Relaxed structures: Cmcm HfGe2(010) on P-3m1 HfS2(0001)

5 cells of HfGe2(010) on 6 of HfS2(0001), with [001] along [11-20]; the film is strained by −0.2% and −2.8% in the plane and +1.5% along its normal. The learned potential PET-MAD placed the film on the substrate, for up to three pairs of terminations. DFT then relaxed up to 6 Å on each side of the interface, with the rest of the substrate held and the rest of the film rigid, and the same atoms of each slab alone.

The interface (40 Ge, 44 Hf and 48 S atoms), relaxed in r2SCAN+rVV10:
132
Lattice="3.6298 0 0 0 18.8611 0 0 0 50.4" pbc="T T F"
S 1.813 1.04 7.323
S 3.628 4.183 7.323
S 1.813 7.327 7.323
S 3.628 10.47 7.323
S 1.813 13.614 7.323
S 3.628 16.757 7.323
Hf 1.81 3.13 8.758
Hf 3.624 6.273 8.758
Hf 1.81 9.417 8.758
Hf 3.624 12.56 8.758
Hf 1.81 15.704 8.758
Hf 3.624 18.847 8.758
S 3.626 2.088 10.193
S 1.812 5.232 10.193
S 3.626 8.375 10.193
S 1.812 11.519 10.193
S 3.626 14.662 10.193
S 1.812 17.806 10.193
S 1.815 1.048 13.204
S 0 4.191 13.204
S 1.815 7.335 13.204
S 0 10.478 13.204
S 1.815 13.622 13.204
S 0 16.765 13.204
Hf 0 0 14.64
Hf 1.815 3.143 14.64
Hf 0 6.287 14.64
Hf 1.815 9.431 14.64
Hf 0 12.574 14.64
Hf 1.815 15.718 14.64
S 0 2.096 16.076
S 1.815 5.239 16.076
S 0 8.383 16.076
S 1.815 11.526 16.076
S 0 14.67 16.076
S 1.815 17.813 16.076
S 1.815 1.048 19.089
S 0 4.191 19.089
S 1.815 7.335 19.089
S 0 10.478 19.089
S 1.815 13.622 19.089
S 0 16.765 19.089
Hf 0 0 20.525
Hf 1.815 3.143 20.525
Hf 0 6.287 20.525
Hf 1.815 9.431 20.525
Hf 0 12.574 20.525
Hf 1.815 15.718 20.525
S 0 2.096 21.961
S 1.815 5.239 21.961
S 0 8.383 21.961
S 1.815 11.526 21.961
S 0 14.67 21.961
S 1.815 17.813 21.961
S 0.007 4.133 24.632
S 1.822 7.525 24.701
S 1.822 0.965 24.983
S 0.007 16.859 25.165
S 0.008 10.633 25.269
S 1.823 13.565 25.399
Hf 0.007 6.266 25.951
Hf 1.822 3.193 26.12
Hf 1.823 9.329 26.416
Hf 1.822 15.788 26.511
Hf 0.008 0.201 26.552
Hf 0.008 12.599 26.933
S 1.822 5.316 27.4
S 0.008 8.119 27.821
S 0.008 2.41 27.852
S 0.007 14.899 28.078
S 1.823 18.016 28.128
S 1.823 11.204 28.254
Ge 1.823 5.338 29.892
Hf 0.008 18.487 30.185
Hf 0.008 11.056 30.284
Hf 0.008 3.444 30.392
Hf 0.008 7.225 30.394
Hf 0.008 14.761 30.581
Ge 1.823 1.54 30.836
Ge 1.823 12.906 30.844
Ge 1.823 16.644 30.836
Ge 1.823 9.116 30.877
Ge 0.008 5.325 32.409
Ge 0.008 1.533 32.687
Ge 0.008 9.098 32.73
Ge 0.008 12.85 32.719
Ge 0.008 16.659 32.73
Hf 1.823 3.466 33.414
Hf 1.823 7.179 33.42
Hf 1.823 10.97 33.467
Hf 1.823 14.757 33.465
Hf 1.823 18.533 33.461
Ge 1.823 1.55 35.605
Ge 0.008 3.436 35.629
Ge 1.823 5.322 35.605
Ge 0.008 7.208 35.629
Ge 1.823 9.094 35.605
Ge 0.008 10.98 35.629
Ge 1.823 12.866 35.605
Ge 0.008 14.752 35.629
Ge 1.823 16.639 35.605
Ge 0.008 18.524 35.629
Hf 0.008 1.55 37.787
Hf 0.008 5.322 37.787
Hf 0.008 9.094 37.787
Hf 0.008 12.866 37.787
Hf 0.008 16.639 37.787
Ge 1.822 3.436 38.521
Ge 1.822 7.208 38.521
Ge 1.822 10.98 38.521
Ge 1.822 14.752 38.521
Ge 1.822 18.524 38.521
Ge 0.011 3.432 40.4
Ge 0.011 7.205 40.4
Ge 0.011 10.977 40.4
Ge 0.011 14.749 40.4
Ge 0.011 18.521 40.4
Hf 1.827 1.548 40.817
Hf 1.827 5.32 40.817
Hf 1.827 9.092 40.817
Hf 1.827 12.864 40.817
Hf 1.827 16.637 40.817
Ge 1.828 3.446 43.103
Ge 1.828 7.219 43.103
Ge 1.828 10.991 43.103
Ge 1.828 14.763 43.103
Ge 1.828 18.535 43.103
Ge 0.011 1.556 43.155
Ge 0.011 5.329 43.155
Ge 0.011 9.101 43.155
Ge 0.011 12.873 43.155
Ge 0.011 16.645 43.155

The strained slab of Cmcm HfGe2(010) alone (40 Ge and 20 Hf atoms), relaxed in r2SCAN+rVV10:
60
Lattice="3.6298 0 0 0 18.8611 0 0 0 25.6" pbc="T T F"
Ge 1.824 1.556 6.231
Ge 1.824 5.328 6.231
Ge 1.824 9.1 6.231
Ge 1.824 12.873 6.231
Ge 1.824 16.645 6.231
Hf 0.009 3.442 6.451
Hf 0.009 7.214 6.451
Hf 0.009 10.986 6.451
Hf 0.009 14.759 6.451
Hf 0.009 18.531 6.451
Ge 0.008 1.556 8.495
Ge 0.008 5.329 8.495
Ge 0.008 9.101 8.495
Ge 0.008 12.873 8.495
Ge 0.008 16.645 8.495
Hf 1.823 3.443 9.386
Hf 1.823 7.215 9.386
Hf 1.823 10.987 9.386
Hf 1.823 14.759 9.386
Hf 1.823 18.532 9.386
Ge 1.823 1.557 11.527
Ge 1.823 5.329 11.527
Ge 1.823 9.101 11.527
Ge 1.823 12.873 11.527
Ge 1.823 16.646 11.527
Ge 0.008 3.443 11.55
Ge 0.008 7.215 11.55
Ge 0.008 10.987 11.55
Ge 0.008 14.759 11.55
Ge 0.008 18.531 11.55
Hf 0.008 1.557 13.708
Hf 0.008 5.329 13.708
Hf 0.008 9.101 13.708
Hf 0.008 12.873 13.708
Hf 0.008 16.646 13.708
Ge 1.823 3.443 14.442
Ge 1.823 7.215 14.442
Ge 1.823 10.987 14.442
Ge 1.823 14.759 14.442
Ge 1.823 18.531 14.442
Ge 0.011 3.439 16.321
Ge 0.011 7.212 16.321
Ge 0.011 10.984 16.321
Ge 0.011 14.756 16.321
Ge 0.011 18.528 16.321
Hf 1.828 1.555 16.739
Hf 1.828 5.327 16.739
Hf 1.828 9.099 16.739
Hf 1.828 12.872 16.739
Hf 1.828 16.644 16.739
Ge 1.828 3.454 19.024
Ge 1.828 7.226 19.024
Ge 1.828 10.998 19.024
Ge 1.828 14.77 19.024
Ge 1.828 18.543 19.024
Ge 0.011 1.564 19.077
Ge 0.011 5.336 19.077
Ge 0.011 9.108 19.077
Ge 0.011 12.88 19.077
Ge 0.011 16.652 19.077

The interface (40 Ge, 44 Hf and 48 S atoms), relaxed in r2SCAN+rVV10:
132
Lattice="3.6298 0 0 0 18.8611 0 0 0 50.4" pbc="T T F"
S 1.813 1.04 7.04
S 3.628 4.183 7.04
S 1.813 7.327 7.04
S 3.628 10.47 7.04
S 1.813 13.614 7.04
S 3.628 16.757 7.04
Hf 1.81 3.13 8.475
Hf 3.624 6.273 8.475
Hf 1.81 9.417 8.475
Hf 3.624 12.56 8.475
Hf 1.81 15.704 8.475
Hf 3.624 18.847 8.475
S 3.626 2.088 9.91
S 1.812 5.232 9.91
S 3.626 8.375 9.91
S 1.812 11.519 9.91
S 3.626 14.662 9.91
S 1.812 17.806 9.91
S 1.815 1.048 12.921
S 0 4.191 12.921
S 1.815 7.335 12.921
S 0 10.478 12.921
S 1.815 13.622 12.921
S 0 16.765 12.921
Hf 0 0 14.357
Hf 1.815 3.143 14.357
Hf 0 6.287 14.357
Hf 1.815 9.431 14.357
Hf 0 12.574 14.357
Hf 1.815 15.718 14.357
S 0 2.096 15.793
S 1.815 5.239 15.793
S 0 8.383 15.793
S 1.815 11.526 15.793
S 0 14.67 15.793
S 1.815 17.813 15.793
S 1.815 1.048 18.806
S 0 4.191 18.806
S 1.815 7.335 18.806
S 0 10.478 18.806
S 1.815 13.622 18.806
S 0 16.765 18.806
Hf 0 0 20.242
Hf 1.815 3.143 20.242
Hf 0 6.287 20.242
Hf 1.815 9.431 20.242
Hf 0 12.574 20.242
Hf 1.815 15.718 20.242
S 0 2.096 21.678
S 1.815 5.239 21.678
S 0 8.383 21.678
S 1.815 11.526 21.678
S 0 14.67 21.678
S 1.815 17.813 21.678
S 3.626 4.19 24.649
S 1.811 7.34 24.636
S 3.626 10.493 24.646
S 1.811 1.05 24.659
S 1.811 13.63 24.666
S 3.626 16.768 24.668
Hf 3.625 0.005 26.099
Hf 1.811 3.147 26.085
Hf 3.626 6.295 26.073
Hf 1.811 9.436 26.068
Hf 3.626 12.583 26.098
Hf 1.811 15.725 26.107
S 3.626 2.106 27.537
S 1.811 5.253 27.516
S 3.626 8.388 27.513
S 1.811 11.518 27.532
S 3.626 14.673 27.547
S 1.811 17.823 27.542
Ge 3.587 16.954 30.733
Ge 1.771 3.745 30.915
Ge 3.587 5.657 30.854
Ge 1.771 7.545 30.913
Ge 3.585 9.423 30.934
Ge 1.77 11.319 30.902
Ge 1.77 0.015 30.96
Ge 3.585 1.872 31.011
Ge 3.586 13.206 30.967
Ge 1.771 15.061 30.98
Hf 1.771 5.648 33.25
Hf 1.771 16.97 33.232
Hf 1.77 1.883 33.321
Hf 1.77 9.422 33.289
Hf 1.771 13.19 33.308
Ge 3.586 3.772 33.749
Ge 3.586 7.531 33.748
Ge 3.585 11.304 33.747
Ge 3.586 15.087 33.746
Ge 3.586 18.849 33.745
Ge 1.77 3.764 35.628
Ge 1.77 7.536 35.628
Ge 1.77 11.309 35.628
Ge 1.77 15.081 35.628
Ge 1.77 18.853 35.628
Hf 3.586 1.878 36.363
Hf 3.586 5.65 36.363
Hf 3.586 9.422 36.363
Hf 3.586 13.195 36.363
Hf 3.586 16.967 36.363
Ge 1.771 1.878 38.544
Ge 3.586 3.764 38.52
Ge 1.771 5.65 38.544
Ge 3.586 7.536 38.52
Ge 1.771 9.422 38.544
Ge 3.586 11.309 38.52
Ge 1.771 13.194 38.544
Ge 3.586 15.081 38.52
Ge 1.771 16.967 38.544
Ge 3.586 18.853 38.52
Hf 1.771 3.76 40.675
Hf 1.771 7.532 40.675
Hf 1.771 11.305 40.675
Hf 1.771 15.077 40.675
Hf 1.771 18.849 40.675
Ge 3.585 1.875 41.44
Ge 3.585 5.647 41.44
Ge 3.585 9.419 41.44
Ge 3.585 13.192 41.44
Ge 3.585 16.964 41.44
Hf 3.582 3.764 43.408
Hf 3.582 7.536 43.408
Hf 3.582 11.308 43.408
Hf 3.582 15.08 43.408
Hf 3.582 18.852 43.408
Ge 1.769 1.876 43.546
Ge 1.769 5.649 43.546
Ge 1.769 9.421 43.546
Ge 1.769 13.193 43.546
Ge 1.769 16.965 43.546

The strained slab of Cmcm HfGe2(010) alone (40 Ge and 20 Hf atoms), relaxed in r2SCAN+rVV10:
60
Lattice="3.6298 0 0 0 18.8611 0 0 0 25.6" pbc="T T F"
Ge 3.587 1.879 6.425
Ge 1.772 3.765 6.45
Ge 3.586 5.65 6.431
Ge 3.587 9.421 6.419
Ge 1.772 11.309 6.447
Ge 3.587 13.193 6.44
Ge 1.772 15.08 6.44
Ge 3.587 16.968 6.433
Ge 1.772 18.853 6.447
Ge 1.772 7.535 6.452
Hf 1.772 1.877 8.798
Hf 1.772 5.649 8.801
Hf 1.772 9.422 8.796
Hf 1.772 13.194 8.801
Hf 1.772 16.965 8.799
Ge 3.587 3.763 9.274
Ge 3.587 7.536 9.274
Ge 3.587 11.308 9.273
Ge 3.587 15.08 9.274
Ge 3.587 18.852 9.273
Ge 1.772 3.764 11.153
Ge 1.772 7.536 11.153
Ge 1.772 11.308 11.153
Ge 1.772 15.08 11.153
Ge 1.772 18.852 11.153
Hf 3.588 1.877 11.887
Hf 3.588 5.65 11.887
Hf 3.588 9.422 11.887
Hf 3.588 13.194 11.887
Hf 3.588 16.966 11.887
Ge 3.587 3.764 14.045
Ge 3.587 7.536 14.045
Ge 3.587 11.308 14.045
Ge 3.587 15.08 14.045
Ge 3.587 18.852 14.045
Ge 1.772 1.877 14.069
Ge 1.772 5.649 14.069
Ge 1.772 9.422 14.069
Ge 1.772 13.194 14.069
Ge 1.772 16.966 14.069
Hf 1.772 3.759 16.2
Hf 1.772 7.532 16.2
Hf 1.772 11.304 16.2
Hf 1.772 15.076 16.2
Hf 1.772 18.848 16.2
Ge 3.586 1.874 16.964
Ge 3.586 5.647 16.964
Ge 3.586 9.419 16.964
Ge 3.586 13.191 16.964
Ge 3.586 16.963 16.964
Hf 3.584 3.763 18.932
Hf 3.584 7.535 18.932
Hf 3.584 11.307 18.932
Hf 3.584 15.08 18.932
Hf 3.584 18.852 18.932
Ge 1.771 1.876 19.071
Ge 1.771 5.648 19.071
Ge 1.771 9.42 19.071
Ge 1.771 13.192 19.071
Ge 1.771 16.965 19.071
